Relaxed structures from a DFT study of a stack of MoSe2, MoSe2 and WSe2 (bottom to top) in AbA BaB CbC stacking; sites lettered from the bottom, anions in capitals, strained to a common lattice

They can include metastable forms, forms that only their symmetry keeps from distorting, and reference structures, such as a clean host or a free molecule. Many lattices were held, and may come from another functional.

A free-standing sheet (2 Mo, 6 Se and 1 W atoms), relaxed in r2SCAN+rVV10:
9
Lattice="2.8601 -1.6513 0 2.8601 1.6513 0 0 0 31" pbc="T T F"
Se 0 0 7.257
Mo 1.907 0 8.917
Se 0 0 10.579
Se 1.907 0 13.829
Mo 0 0 15.491
Se 1.907 0 17.152
Se 3.813 0 20.411
W 1.907 0 22.08
Se 3.813 0 23.746

A free-standing sheet (2 Mo, 6 Se and 1 W atoms), relaxed in rev-vdW-DF2:
9
Lattice="2.8541 -1.6478 0 2.8541 1.6478 0 0 0 31" pbc="T T F"
Se 0 0 7.288
Mo 1.903 0 8.965
Se 0 0 10.646
Se 1.903 0 13.81
Mo 0 0 15.49
Se 1.903 0 17.169
Se 3.805 0 20.336
W 1.903 0 22.026
Se 3.805 0 23.713

A free-standing sheet (2 Mo, 6 Se and 1 W atoms), relaxed in optB86b-vdW:
9
Lattice="2.8518 -1.6465 0 2.8518 1.6465 0 0 0 31" pbc="T T F"
Se 0 0 7.276
Mo 1.901 0 8.954
Se 0 0 10.635
Se 1.901 0 13.808
Mo 0 0 15.489
Se 1.901 0 17.168
Se 3.802 0 20.347
W 1.901 0 22.038
Se 3.802 0 23.726

A free-standing sheet (2 Mo, 6 Se and 1 W atoms), relaxed in LDA:
9
Lattice="2.812 -1.6235 0 2.812 1.6235 0 0 0 31" pbc="T T F"
Se 0 0 7.448
Mo 1.875 0 9.109
Se 0 0 10.773
Se 1.875 0 13.821
Mo 0 0 15.486
Se 1.875 0 17.148
Se 3.749 0 20.207
W 1.875 0 21.883
Se 3.749 0 23.555
